Relaxed point defects in PbBiAsO5 (P-1)

Each is one defect in a periodic cell, named by the atoms that it adds and removes. Nearby atoms may have rearranged, and its site needn't be the most stable one. Unless it was free, the lattice is the bulk crystal's, which may come from another functional.

One O vacancy (As8Bi8O39Pb8, charge +2), loosely relaxed in r2SCAN:
63
Lattice="7.3548 -6.9696 -0.0037 8.3864 2.4663 -6.2145 8.1282 4.4925 6.2185" pbc="T T T"
O 14.985 -2.162 -5.004
O 10.368 0.121 -4.387
Pb 8.38 2.525 -4.232
O 7.583 -0.008 -4.068
As 9.027 -0.869 -3.992
O 13.553 0.02 -4.012
As 15.024 -0.828 -3.943
O 10.812 3.856 -3.769
O 12.218 -2.879 -3.705
O 9.468 -1.462 -2.466
O 15.434 -1.378 -2.387
Pb 11.756 -0.058 -2.325
O 12.728 2.385 -2.288
O 14.141 -4.403 -2.206
As 12.677 -3.547 -2.212
As 11.258 3.235 -2.249
Pb 17.932 -0.058 -2.075
Pb 5.957 -0.018 -1.983
O 11.389 -4.599 -1.821
O 10.08 2.052 -1.845
O 16.096 2.128 -1.717
O 11.283 4.552 -1.166
O 6.679 -2.342 -1.15
O 12.874 -2.233 -1.092
Bi 14.982 -2.109 -0.271
Bi 2.908 -1.687 -0.308
O 7.639 0.018 -0.278
O 19.561 0.059 -0.281
Bi 8.798 -1.766 -0.222
O 1.679 0.044 -0.243
Bi 13.402 5.281 -0.25
O 4.34 -0.013 0.202
Bi 20.991 1.726 0.237
Bi 10.457 -5.254 0.284
O 15.698 -0.194 0.279
O 10.251 -0.13 0.334
O 22.174 -0.036 0.301
Bi 9.103 1.622 0.255
Bi 15.07 1.796 0.313
O 17.035 2.284 1.133
O 11.194 2.349 1.182
O 5.212 2.357 1.176
O 13.852 -2.165 1.684
O 12.395 4.877 1.817
O 7.872 -2.186 1.855
Pb 5.981 0.033 1.991
Pb 11.896 -0.001 2.083
As 12.658 -3.276 2.222
O 17.101 -2.446 2.233
Pb 17.965 -0.046 2.178
As 11.232 3.688 2.227
O 11.174 -2.437 2.267
O 8.381 1.367 2.444
O 14.375 1.504 2.457
O 13.111 -3.805 3.767
O 11.69 3.13 3.766
O 10.355 -0.009 3.909
O 16.269 0.013 3.992
As 8.857 0.811 3.972
As 14.784 0.844 3.97
Pb 15.478 -2.491 4.228
O 13.572 -0.296 4.366
O 8.936 2.141 5.032

One O vacancy (As8Bi8O39Pb8, charge +1, atomic moments summing to 0.7 μB), loosely relaxed in r2SCAN:
63
Lattice="7.3548 -6.9696 -0.0037 8.3864 2.4663 -6.2145 8.1282 4.4925 6.2185" pbc="T T T"
O 14.962 -2.132 -5.076
O 10.39 0.214 -4.345
Pb 8.349 2.575 -4.199
As 9.061 -0.799 -3.974
As 15.004 -0.822 -3.985
O 13.519 0.004 -3.998
O 7.613 0.061 -4.026
O 12.153 -3.009 -3.778
O 10.818 3.872 -3.769
O 15.439 -1.44 -2.466
O 9.491 -1.408 -2.449
O 14.076 -4.473 -2.286
As 12.592 -3.65 -2.265
O 12.732 2.395 -2.29
As 11.263 3.244 -2.255
Pb 11.776 -0.056 -2.232
Pb 17.907 -0.105 -2.024
Pb 5.955 -0.001 -2.001
O 11.382 -4.789 -1.855
O 10.088 2.066 -1.833
O 16.072 2.171 -1.753
O 12.63 -2.35 -1.158
O 6.695 -2.343 -1.172
O 11.315 4.555 -1.166
Bi 14.766 -1.785 -0.269
Bi 2.925 -1.679 -0.276
O 19.57 0.024 -0.307
O 1.698 0.051 -0.261
O 7.626 0.062 -0.286
Bi 8.797 -1.71 -0.224
Bi 13.42 5.252 -0.24
O 4.338 -0.015 0.235
Bi 9.069 1.707 0.247
Bi 20.968 1.694 0.226
Bi 10.46 -5.249 0.255
O 10.227 -0.075 0.333
O 16.22 -0.108 0.294
O 22.175 -0.049 0.306
Bi 15.19 1.713 0.303
O 17.108 2.384 1.132
O 11.162 2.344 1.206
O 5.208 2.354 1.19
O 13.867 -2.197 1.831
O 7.826 -2.147 1.825
O 12.414 4.83 1.821
Pb 5.979 0.048 2.004
Pb 17.93 -0.074 2.091
Pb 11.873 -0.009 2.068
As 12.646 -3.303 2.271
O 11.172 -2.452 2.295
As 11.247 3.667 2.271
O 9.771 4.509 2.328
O 8.374 1.413 2.441
O 14.423 1.446 2.428
O 5.723 3.06 3.8
O 11.727 3.065 3.784
O 10.341 -0.007 3.898
O 16.267 -0.016 3.999
As 8.859 0.835 3.957
As 14.791 0.827 3.97
Pb 15.478 -2.493 4.228
O 13.557 -0.287 4.363
O 8.951 2.151 5.032

One Bi vacancy (As8Bi7O40Pb8, charge -3), loosely relaxed in r2SCAN:
63
Lattice="7.3548 -6.9696 -0.0037 8.3864 2.4663 -6.2145 8.1282 4.4925 6.2185" pbc="T T T"
O 14.987 -2.121 -5.166
O 10.233 0.499 -4.363
Pb 8.354 2.575 -4.159
As 15.093 -0.866 -3.998
O 7.598 0.058 -3.955
As 9.11 -0.727 -3.948
O 13.605 -0.037 -3.946
O 12.239 -3.116 -3.758
O 10.785 3.854 -3.808
O 15.582 -1.529 -2.544
O 9.5 -1.324 -2.412
O 12.752 2.485 -2.326
As 11.252 3.258 -2.288
O 14.094 -4.509 -2.221
As 12.592 -3.702 -2.188
Pb 5.998 0.004 -2.017
O 11.48 -4.983 -1.857
Pb 12.121 -0.158 -1.894
Pb 17.649 -0.157 -1.864
O 15.875 2.217 -1.916
O 10.056 2.137 -1.827
O 18.657 -2.409 -1.184
O 12.354 -2.466 -1.085
O 6.748 -2.354 -1.13
O 1.672 0.084 -0.342
O 7.688 0.081 -0.285
Bi 13.42 5.226 -0.29
Bi 2.799 -1.699 -0.241
Bi 8.899 -1.673 -0.23
O 19.553 -0.013 -0.232
O 13.361 0.345 -0.115
Bi 10.497 -5.257 0.213
O 16.404 0.075 0.152
Bi 15.014 1.63 0.218
O 4.262 -0.094 0.301
O 22.178 -0.073 0.275
O 10.266 -0.012 0.297
Bi 20.973 1.671 0.262
Bi 9.086 1.774 0.263
O 5.249 2.275 1.163
O 11.186 2.36 1.206
O 17.319 2.476 1.184
O 7.856 -2.13 1.773
Pb 12.146 -0.088 1.837
O 12.522 4.745 1.827
O 13.851 -2.203 1.895
Pb 17.857 0.063 1.902
Pb 5.99 -0.006 2.018
O 11.106 -2.556 2.071
As 12.619 -3.31 2.183
As 11.286 3.666 2.287
O 9.827 4.525 2.326
O 8.429 1.443 2.442
O 14.405 1.423 2.484
O 12.957 -3.941 3.751
O 11.723 3.066 3.814
O 16.291 -0.014 3.98
As 8.797 0.812 3.984
As 14.815 0.822 4.015
Pb 15.422 -2.492 4.05
O 10.243 -0.031 4.1
O 13.615 -0.319 4.433
O 8.796 2.164 5.038

One Bi vacancy (As8Bi7O40Pb8, charge -2, atomic moments summing to 0.9 μB), loosely relaxed in r2SCAN:
63
Lattice="7.3548 -6.9696 -0.0037 8.3864 2.4663 -6.2145 8.1282 4.4925 6.2185" pbc="T T T"
O 15.014 -2.111 -5.086
O 10.231 0.495 -4.399
Pb 8.36 2.53 -4.12
As 15.194 -0.814 -3.972
As 9.127 -0.745 -3.974
O 7.601 0.02 -3.962
O 10.738 3.802 -3.865
O 12.187 -3.155 -3.774
O 13.688 -0.036 -3.832
O 15.833 -1.436 -2.541
O 9.542 -1.344 -2.447
O 12.726 2.499 -2.343
As 11.228 3.273 -2.334
O 14.078 -4.478 -2.213
As 12.563 -3.696 -2.19
Pb 6.01 0.011 -2.014
O 11.454 -4.975 -1.859
Pb 12.112 -0.129 -1.869
O 15.717 2.297 -1.935
Pb 17.778 -0.133 -1.843
O 10.021 2.18 -1.843
O 18.668 -2.349 -1.276
O 6.776 -2.339 -1.158
O 12.333 -2.442 -1.107
O 1.648 0.039 -0.401
O 7.727 0.104 -0.363
Bi 2.818 -1.715 -0.268
Bi 8.932 -1.644 -0.27
O 19.559 -0.004 -0.296
Bi 13.433 5.21 -0.26
O 13.408 0.346 -0.105
O 16.496 0.093 0.047
Bi 10.428 -5.271 0.174
Bi 15.051 1.642 0.202
Bi 9.114 1.772 0.24
O 4.228 -0.091 0.271
O 22.162 -0.085 0.306
O 10.318 0 0.25
Bi 21.02 1.693 0.287
O 11.236 2.425 1.123
O 5.095 2.313 1.232
O 17.336 2.456 1.16
O 7.889 -2.048 1.747
Pb 12.223 -0.016 1.825
O 12.454 4.838 1.836
O 13.573 -2.12 1.891
Pb 17.903 0.064 1.933
Pb 5.948 0.014 2.015
As 12.487 -3.326 2.31
As 11.274 3.68 2.267
O 9.793 4.5 2.324
O 10.912 -2.656 2.409
O 8.473 1.367 2.409
O 14.468 1.305 2.468
O 5.671 2.991 3.804
O 11.72 3.017 3.766
As 8.73 0.765 3.971
As 14.864 0.797 4.037
Pb 15.463 -2.511 4.08
O 16.344 -0.032 4.054
O 10.083 -0.235 4.157
O 13.647 -0.315 4.479
O 8.83 2.125 4.999

One Pb vacancy (As8Bi8O40Pb7, charge -2), loosely relaxed in r2SCAN:
63
Lattice="7.3548 -6.9696 -0.0037 8.3864 2.4663 -6.2145 8.1282 4.4925 6.2185" pbc="T T T"
O 15.019 -2.018 -5.158
O 10.328 0.265 -4.43
As 9.084 -0.807 -3.987
As 15.044 -0.77 -4.019
O 7.521 -0.178 -4.014
O 13.564 0.082 -4.015
O 12.355 -3.224 -3.708
O 18.189 -2.952 -3.713
O 15.419 -1.322 -2.456
O 9.548 -1.356 -2.438
O 12.742 2.506 -2.286
As 11.228 3.296 -2.241
As 12.633 -3.714 -2.102
Pb 6.093 0.045 -2.102
Pb 11.911 0.027 -2.061
Pb 17.887 -0.083 -1.982
O 11.295 -4.732 -1.768
O 10.146 2.048 -1.813
O 16 2.126 -1.846
O 6.71 2.416 -1.824
O 6.77 -2.309 -1.226
O 18.593 -2.414 -1.092
O 12.615 -2.301 -1.134
O 1.745 0.015 -0.498
Bi 2.885 -1.74 -0.27
Bi 8.874 -1.711 -0.262
Bi 14.748 -1.689 -0.281
O 7.703 0.049 -0.35
O 13.611 0.096 -0.273
O 19.517 0.007 -0.199
Bi 13.432 5.274 -0.244
O 22.229 -0.082 0.064
Bi 9.079 1.718 0.187
Bi 10.31 -5.298 0.273
O 16.244 -0.07 0.275
O 10.269 -0.049 0.288
Bi 15.096 1.715 0.279
Bi 21.124 1.653 0.339
O 4.192 -0.06 0.405
O 12.497 -4.566 1.082
O 11.218 2.352 1.13
O 17.213 2.319 1.188
O 13.774 -2.151 1.805
O 7.872 -2.093 1.805
O 12.487 4.788 1.854
Pb 11.944 0.044 2.024
Pb 17.966 -0.021 2.019
Pb 5.902 0.078 2.018
As 12.556 -3.287 2.199
O 11.096 -2.423 2.234
As 11.268 3.648 2.239
O 9.8 4.494 2.242
O 14.388 1.34 2.419
O 8.425 1.416 2.415
O 12.939 -3.96 3.71
O 11.697 2.971 3.735
As 8.822 0.788 3.939
O 16.251 -0.053 4.018
O 10.3 -0.043 3.951
As 14.798 0.816 3.982
Pb 15.426 -2.537 4.293
O 13.525 -0.225 4.428
O 8.86 2.087 5.043

One As vacancy (As7Bi8O40Pb8, charge -5), loosely relaxed in r2SCAN:
63
Lattice="7.3548 -6.9696 -0.0037 8.3864 2.4663 -6.2145 8.1282 4.4925 6.2185" pbc="T T T"
Bi 13.337 -2.552 -5.818
O 12.885 0.291 -4.459
O 10.095 0.427 -4.376
Pb 8.527 2.844 -4.271
As 9.011 -0.826 -3.967
O 7.451 -0.186 -3.995
O 12.421 -3.012 -3.657
O 10.998 3.761 -3.684
O 9.542 -1.405 -2.476
Pb 17.277 -0.18 -2.494
O 15.422 -1.428 -2.307
Pb 12.043 -0.101 -2.3
As 12.701 -3.659 -2.116
As 11.327 3.186 -2.103
Pb 5.973 -0.039 -2.046
O 6.778 2.419 -2.02
O 12.819 2.384 -2.017
O 16.049 2.085 -1.872
O 11.387 -4.713 -1.813
O 10.144 1.992 -1.781
O 6.709 -2.334 -1.241
O 12.705 -2.368 -1.015
O 11.19 4.478 -1.026
O 13.693 0.074 -0.351
Bi 14.921 -1.708 -0.309
O 7.64 0.015 -0.348
Bi 13.328 5.37 -0.211
Bi 8.803 -1.794 -0.065
O 1.722 0.037 -0.089
Bi 3.053 -1.765 0.042
O 19.534 0.103 -0.043
O 4.373 0.009 0.085
O 16.285 0.016 0.243
Bi 9.005 1.662 0.238
Bi 15.027 1.725 0.203
Bi 10.539 -5.227 0.262
O 22.253 -0.088 0.27
O 10.177 -0.083 0.386
O 6.985 -4.755 0.777
O 5.261 2.355 1.127
O 17.232 2.39 1.116
O 11.134 2.32 1.235
O 7.948 -1.755 1.847
Pb 18.085 0.131 1.766
O 12.432 4.747 1.88
O 11.057 -2.51 1.969
O 13.775 -2.158 1.975
Pb 5.998 -0.412 1.973
Pb 11.884 -0.049 2.001
As 12.553 -3.297 2.209
As 11.232 3.621 2.339
O 14.408 1.375 2.387
O 8.287 1.509 2.428
O 9.768 4.469 2.389
O 12.767 -3.906 3.777
O 10.297 0.104 3.813
O 11.721 3.004 3.83
As 14.812 0.807 3.936
As 8.794 0.853 3.914
O 16.254 -0.06 3.969
Pb 15.553 -2.514 4.363
O 13.512 -0.216 4.369
O 8.744 2.096 5.059

One As vacancy (As7Bi8O40Pb8, charge -4, atomic moments summing to 0.9 μB), loosely relaxed in r2SCAN:
63
Lattice="7.3548 -6.9696 -0.0037 8.3864 2.4663 -6.2145 8.1282 4.4925 6.2185" pbc="T T T"
Bi 13.317 -2.551 -5.825
O 12.915 0.312 -4.448
O 10.123 0.407 -4.361
Pb 8.509 2.853 -4.264
O 7.459 -0.173 -3.978
As 9.016 -0.816 -3.932
O 12.412 -3.033 -3.669
O 10.953 3.758 -3.73
O 9.534 -1.369 -2.421
Pb 17.297 -0.133 -2.43
O 15.527 -1.451 -2.274
Pb 12.018 -0.087 -2.241
O 12.884 2.428 -2.173
As 11.361 3.195 -2.17
As 12.714 -3.66 -2.123
Pb 5.966 -0.026 -2.066
O 6.798 2.429 -2.026
O 16.024 2.084 -1.879
O 11.414 -4.724 -1.801
O 10.246 1.961 -1.772
O 6.707 -2.324 -1.248
O 11.231 4.488 -1.095
O 12.728 -2.357 -1.033
O 13.701 0.095 -0.357
Bi 14.924 -1.689 -0.283
O 7.609 0.018 -0.316
Bi 13.33 5.367 -0.21
Bi 8.778 -1.774 -0.072
O 1.726 0.038 -0.111
O 19.5 0.091 -0.093
Bi 3.013 -1.752 0.011
O 4.376 0.004 0.126
O 16.308 0.032 0.221
Bi 9.028 1.658 0.235
Bi 15.044 1.741 0.221
Bi 10.528 -5.22 0.261
O 22.233 -0.074 0.276
O 10.181 -0.101 0.361
O 6.959 -4.738 0.803
O 5.245 2.305 1.188
O 17.226 2.383 1.169
O 11.125 2.302 1.258
Pb 18.097 0.124 1.776
O 7.929 -1.674 1.905
Pb 5.962 -0.461 1.911
O 12.403 4.747 1.884
O 11.034 -2.563 2.045
O 13.746 -2.165 1.958
Pb 11.896 -0.064 2.006
As 12.552 -3.322 2.246
O 14.391 1.363 2.384
O 8.231 1.48 2.393
As 11.213 3.615 2.351
O 9.738 4.444 2.381
O 12.839 -3.903 3.811
O 10.256 0.057 3.765
As 8.771 0.843 3.878
As 14.809 0.809 3.935
O 11.71 3.015 3.85
O 16.255 -0.052 3.968
Pb 15.534 -2.508 4.34
O 13.51 -0.215 4.368
O 8.773 2.092 5.019

One interstitial O atom (As8Bi8O41Pb8, charge -2), loosely relaxed in r2SCAN:
65
Lattice="7.3548 -6.9696 -0.0037 8.3864 2.4663 -6.2145 8.1282 4.4925 6.2185" pbc="T T T"
O 14.958 -2.164 -5.019
O 10.44 0.016 -4.425
Pb 8.314 2.45 -4.212
O 7.698 0.031 -4.075
As 9.093 -0.92 -4.015
As 15.007 -0.812 -3.995
O 13.519 0.007 -4.009
O 11.746 2.539 -3.975
O 12.08 -3.105 -3.814
O 18.101 -2.3 -3.407
O 9.488 -1.481 -2.454
O 15.41 -1.331 -2.429
As 11.347 3.385 -2.364
O 14.03 -4.45 -2.289
As 12.511 -3.672 -2.267
Pb 17.857 -0.279 -2.099
Pb 11.8 0.022 -2.07
Pb 5.884 -0.031 -1.96
O 10.182 2.186 -1.859
O 11.328 -4.773 -1.778
O 16.003 2.145 -1.835
O 12.954 2.924 -1.832
O 6.685 -2.393 -1.167
O 12.581 -2.301 -1.244
O 18.543 -2.417 -0.964
O 7.689 0.05 -0.402
Bi 2.944 -1.774 -0.25
Bi 8.816 -1.736 -0.278
Bi 14.712 -1.74 -0.291
O 13.552 0.038 -0.319
Bi 13.246 5.06 -0.272
O 1.671 -0.077 -0.186
O 19.544 -0.027 -0.22
O 4.471 -0.097 -0.072
O 10.266 -0.058 0.202
Bi 20.937 1.599 0.238
Bi 9.087 1.716 0.17
Bi 14.981 1.678 0.205
O 16.128 -0.126 0.297
O 22.216 -0.08 0.312
Bi 10.465 -5.445 0.535
O 17.083 2.217 1.182
O 11.148 2.313 1.161
O 5.246 2.366 1.232
O 7.842 -2.171 1.792
O 13.868 -2.164 1.826
O 12.375 4.75 1.862
Pb 17.848 -0.072 1.988
Pb 11.902 0.028 2.023
O 11.158 -2.364 2.129
As 12.607 -3.236 2.246
Pb 5.764 -0.007 2.167
As 11.179 3.605 2.269
O 9.695 4.419 2.316
O 8.427 1.377 2.392
O 14.338 1.437 2.434
O 12.961 -3.71 3.833
O 11.65 2.948 3.757
O 10.342 -0.017 3.926
As 8.847 0.773 3.925
O 16.215 -0.056 3.953
As 14.749 0.794 3.951
Pb 15.434 -2.563 4.308
O 13.524 -0.321 4.358
O 8.91 2.086 5.019

One interstitial O atom (As8Bi8O41Pb8, charge -1, atomic moments summing to 0.9 μB), loosely relaxed in r2SCAN:
65
Lattice="7.3548 -6.9696 -0.0037 8.3864 2.4663 -6.2145 8.1282 4.4925 6.2185" pbc="T T T"
O 14.935 -2.142 -4.979
O 10.394 0.1 -4.431
Pb 8.299 2.412 -4.204
As 9.103 -0.911 -4.011
As 15.026 -0.775 -3.971
O 7.675 0.001 -4.049
O 13.538 0.045 -3.97
O 11.671 2.674 -3.961
O 12.044 -3.144 -3.84
O 18.119 -2.211 -3.344
O 9.534 -1.466 -2.457
O 15.48 -1.268 -2.404
O 14.007 -4.472 -2.302
As 12.504 -3.667 -2.287
As 11.317 3.411 -2.304
Pb 17.928 -0.288 -2.049
Pb 5.91 -0.048 -1.969
Pb 11.799 0.044 -2.028
O 10.123 2.235 -1.861
O 15.9 2.153 -1.861
O 11.29 -4.728 -1.775
O 12.909 2.912 -1.792
O 12.617 -2.274 -1.297
O 6.712 -2.402 -1.185
O 18.525 -2.392 -0.912
O 7.701 0.043 -0.414
O 19.551 -0.006 -0.375
Bi 2.945 -1.783 -0.264
Bi 8.832 -1.738 -0.28
Bi 14.724 -1.739 -0.303
O 13.554 0.03 -0.267
Bi 13.272 5.061 -0.273
O 1.682 -0.083 -0.246
O 4.435 -0.074 -0.061
O 10.285 -0.052 0.184
O 16.198 -0.113 0.192
Bi 20.965 1.627 0.24
Bi 9.078 1.716 0.182
Bi 14.998 1.669 0.207
Bi 10.448 -5.41 0.436
O 22.152 -0.101 0.352
O 11.156 2.318 1.145
O 12.555 -4.563 1.181
O 17.107 2.225 1.185
O 13.848 -2.156 1.827
O 7.871 -2.148 1.802
O 12.375 4.767 1.86
Pb 17.844 -0.069 2.019
Pb 11.911 0.024 2.022
Pb 5.734 0.044 2.191
As 12.615 -3.251 2.265
O 11.169 -2.354 2.268
As 11.195 3.6 2.263
O 9.706 4.407 2.334
O 8.426 1.338 2.382
O 14.354 1.361 2.426
O 11.667 2.909 3.739
O 13.022 -3.829 3.804
O 10.221 -0.227 3.906
As 8.803 0.711 3.912
O 16.241 -0.086 3.956
As 14.773 0.766 3.957
Pb 15.47 -2.596 4.261
O 13.554 -0.345 4.393
O 8.953 2.023 4.992

One interstitial Bi atom (As8Bi9O40Pb8, charge +5), loosely relaxed in r2SCAN:
65
Lattice="7.3548 -6.9696 -0.0037 8.3864 2.4663 -6.2145 8.1282 4.4925 6.2185" pbc="T T T"
O 14.941 -2.226 -4.828
O 10.26 0.202 -4.395
O 12.41 -3.74 -4.081
O 7.53 0.002 -4.064
Pb 8.438 2.409 -4.136
As 8.96 -0.9 -4.043
As 14.987 -0.832 -3.866
O 13.519 0.035 -3.943
O 18.181 -2.933 -3.796
O 9.344 -1.63 -2.566
As 12.823 -3.888 -2.445
Pb 11.718 0.16 -2.437
O 15.569 -1.186 -2.302
O 12.58 2.348 -2.33
As 11.193 3.343 -2.282
O 6.878 2.181 -2.222
Pb 5.949 -0.156 -2.105
Pb 17.946 0.072 -2.022
O 9.93 2.218 -1.973
O 11.44 -4.621 -1.776
O 15.858 2.315 -1.809
O 13.088 -2.357 -1.734
O 6.498 -2.504 -1.059
O 18.618 -2.38 -1.126
Bi 8.507 -1.852 -0.268
Bi 15.118 -1.872 -0.276
Bi 2.882 -1.762 -0.319
O 1.673 0.048 -0.347
O 7.481 -0.046 -0.316
O 22.405 -0.004 -0.281
O 19.65 0.053 -0.343
Bi 13.302 5.177 -0.243
Bi 11.723 -1.959 0.076
Bi 21.07 1.684 0.133
Bi 10.427 -5.303 0.235
O 16.284 -0.129 0.16
Bi 8.964 1.566 0.167
O 13.417 -0.696 0.287
O 10.172 -0.2 0.328
O 4.223 -0.083 0.287
Bi 15.119 1.63 0.251
O 12.77 -3.964 0.931
O 17.06 2.411 0.929
O 10.906 2.566 1.116
O 7.753 -2.133 1.838
O 12.174 4.951 1.847
Pb 5.966 0 2.059
Pb 18.038 0.041 2.129
O 8.299 1.396 2.349
As 11.072 3.738 2.316
O 11.63 -2.129 2.434
Pb 11.836 0.512 2.378
As 12.889 -3.309 2.518
O 14.632 1.488 2.484
O 14.413 -2.54 2.594
O 17.037 -2.317 2.689
O 5.364 2.502 3.715
O 11.653 2.9 3.693
As 8.687 0.937 3.927
As 14.71 0.744 3.991
O 10.187 0.152 4.095
O 13.334 -0.23 4.186
O 16.075 -0.253 4.26
Pb 15.571 -2.448 4.397
O 8.774 2.362 4.902

One interstitial Bi atom (As8Bi9O40Pb8, charge +3), loosely relaxed in r2SCAN:
65
Lattice="7.3548 -6.9696 -0.0037 8.3864 2.4663 -6.2145 8.1282 4.4925 6.2185" pbc="T T T"
O 15.01 -2.299 -4.944
O 10.33 0.252 -4.414
Pb 8.477 2.421 -4.263
As 9.14 -0.878 -3.958
O 7.654 -0.036 -4.013
O 12.128 -3.07 -3.792
As 15.178 -1.075 -3.785
O 13.719 -0.185 -3.726
O 11.022 3.894 -3.724
Pb 5.906 0.093 -2.48
O 9.61 -1.417 -2.416
O 6.685 2.35 -2.439
As 12.611 -3.692 -2.29
O 15.736 -1.653 -2.317
As 11.194 3.339 -2.136
Pb 12.016 -0.008 -1.965
O 11.416 -4.842 -1.852
Pb 17.912 -0.049 -1.934
O 15.899 2.239 -1.886
O 12.703 2.534 -1.939
O 9.965 2.212 -1.81
O 7.066 -2.509 -1.273
O 12.765 -2.38 -1.22
O 18.561 -2.307 -1.066
Bi 2.701 -1.786 -0.324
Bi 9.249 -1.807 -0.27
O 1.633 0.039 -0.346
O 19.606 0.019 -0.302
Bi 13.41 5.213 -0.26
O 13.642 0 -0.225
Bi 14.848 -1.748 -0.142
O 7.724 -0.239 -0.122
Bi 10.432 -5.283 0.2
O 16.265 -0.054 0.223
O 10.356 -0.031 0.23
O 4.234 -0.073 0.285
O 22.186 -0.128 0.287
Bi 21.008 1.646 0.289
Bi 9.087 1.68 0.258
Bi 15.033 1.684 0.266
Bi 6.017 -1.47 0.424
O 12.579 -4.476 0.963
O 11.134 2.341 1.077
O 17.166 2.279 1.217
O 7.815 -2.333 1.726
O 12.514 4.685 1.824
O 13.769 -2.083 1.92
Pb 17.942 -0.002 1.964
As 12.526 -3.228 2.115
Pb 11.98 0.084 2.098
O 17.097 -2.47 2.151
O 11.062 -2.395 2.162
As 11.185 3.629 2.191
O 14.356 1.405 2.43
O 8.414 1.513 2.501
Pb 5.889 0.693 2.673
O 5.512 2.857 3.581
O 11.594 3.004 3.71
O 16.29 -0.212 3.786
As 14.868 0.691 3.877
As 8.828 0.826 4.006
Pb 15.459 -2.539 4.128
O 10.297 0.012 4.063
O 13.614 -0.312 4.415
O 8.781 2.101 5.144

One interstitial Bi atom (As8Bi9O40Pb8, charge +2, atomic moments summing to 0.7 μB), loosely relaxed in r2SCAN:
65
Lattice="7.3548 -6.9696 -0.0037 8.3864 2.4663 -6.2145 8.1282 4.4925 6.2185" pbc="T T T"
O 15.04 -2.36 -4.956
O 10.336 0.252 -4.416
Pb 8.447 2.378 -4.28
As 9.175 -0.919 -4.001
O 7.659 -0.134 -4.037
O 12.19 -3.161 -3.787
O 18.181 -3.048 -3.755
As 15.203 -1.091 -3.843
O 13.703 -0.266 -3.776
O 9.63 -1.529 -2.483
Pb 5.986 -0.044 -2.435
O 6.697 2.272 -2.351
As 12.636 -3.75 -2.26
O 15.729 -1.628 -2.34
As 11.117 3.322 -2.194
O 12.602 2.474 -2.084
Pb 12.028 -0.039 -1.978
Pb 17.904 -0.08 -1.931
O 16.123 2.064 -1.853
O 9.889 2.193 -1.855
O 11.386 -4.826 -1.807
O 7.007 -2.461 -1.215
O 12.795 -2.414 -1.217
O 18.521 -2.356 -1.088
Bi 9.181 -1.8 -0.301
Bi 2.718 -1.747 -0.347
O 7.766 -0.152 -0.285
O 1.55 0.041 -0.325
O 13.698 0.017 -0.3
Bi 13.357 5.231 -0.254
Bi 14.859 -1.76 -0.175
O 19.542 0.014 -0.178
Bi 10.336 -5.239 0.207
O 16.296 -0.09 0.234
O 22.171 -0.136 0.224
O 10.388 -0.02 0.153
Bi 9.097 1.656 0.212
O 4.106 -0.029 0.268
Bi 15.105 1.662 0.267
Bi 21.009 1.652 0.29
Bi 5.975 -1.169 0.733
O 11.18 2.376 1.031
O 12.478 -4.485 1.094
O 17.258 2.271 1.129
O 7.878 -2.369 1.737
O 13.684 -2.011 1.82
O 12.499 4.718 1.846
O 10.946 -2.273 1.98
Pb 17.969 -0.016 2.016
As 12.405 -3.104 2.094
O 17.082 -2.475 2.132
Pb 11.986 0.147 2.055
As 11.179 3.64 2.172
O 14.441 1.365 2.447
O 8.604 1.343 2.49
Pb 6.026 0.919 2.91
O 12.674 -3.743 3.666
O 11.571 2.981 3.682
O 16.314 -0.211 3.912
As 8.982 0.741 4.039
As 14.898 0.718 3.956
Pb 15.401 -2.509 4.16
O 10.486 0.006 4.168
O 13.65 -0.34 4.42
O 8.782 2.056 5.112

One interstitial Pb atom (As8Bi8O40Pb9, charge +4), loosely relaxed in r2SCAN:
65
Lattice="7.3548 -6.9696 -0.0037 8.3864 2.4663 -6.2145 8.1282 4.4925 6.2185" pbc="T T T"
O 14.987 -2.212 -4.867
O 10.253 0.221 -4.416
O 12.502 -3.809 -4.076
As 8.95 -0.887 -4.069
O 7.536 0.041 -4.055
Pb 8.49 2.429 -4.105
As 15.059 -0.836 -3.874
O 13.577 0.01 -3.912
O 18.238 -2.977 -3.775
O 9.342 -1.595 -2.581
As 12.883 -3.887 -2.422
Pb 11.761 0.121 -2.434
O 15.674 -1.264 -2.339
O 12.592 2.31 -2.275
O 6.934 2.17 -2.181
As 11.224 3.331 -2.241
Pb 5.914 -0.145 -2.111
Pb 17.993 0.073 -2.007
O 9.919 2.25 -1.945
O 11.514 -4.646 -1.755
O 13.156 -2.339 -1.782
O 15.828 2.284 -1.827
O 6.507 -2.473 -1.084
O 18.675 -2.375 -1.108
O 1.663 0.096 -0.417
Bi 8.556 -1.801 -0.286
Bi 15.123 -1.838 -0.299
Bi 2.823 -1.72 -0.34
O 7.424 -0.034 -0.321
O 22.405 0.03 -0.326
O 19.65 0.063 -0.273
Bi 13.364 5.207 -0.182
Pb 11.735 -1.867 0.111
O 13.57 -0.46 0.114
Bi 8.867 1.638 0.149
O 16.34 -0.113 0.161
Bi 15.024 1.563 0.239
Bi 21.087 1.709 0.165
Bi 10.514 -5.244 0.261
O 4.212 -0.093 0.272
O 10.065 -0.106 0.292
O 17.03 2.401 0.942
O 12.685 -4.277 1.092
O 10.88 2.55 1.083
O 7.821 -2.141 1.834
O 12.149 4.933 1.863
Pb 18.052 0.063 2.046
Pb 5.967 0.017 2.057
As 11.032 3.726 2.283
Pb 11.748 0.514 2.388
O 8.274 1.405 2.359
O 14.519 1.53 2.464
As 12.842 -3.444 2.58
O 14.344 -2.604 2.566
O 11.604 -2.269 2.598
O 16.982 -2.336 2.618
O 11.582 2.853 3.651
O 5.481 2.429 3.848
As 8.635 0.935 3.94
As 14.66 0.781 3.966
O 10.149 0.168 4.108
O 13.274 -0.175 4.199
O 16.014 -0.243 4.154
Pb 15.554 -2.44 4.347
O 8.705 2.365 4.911
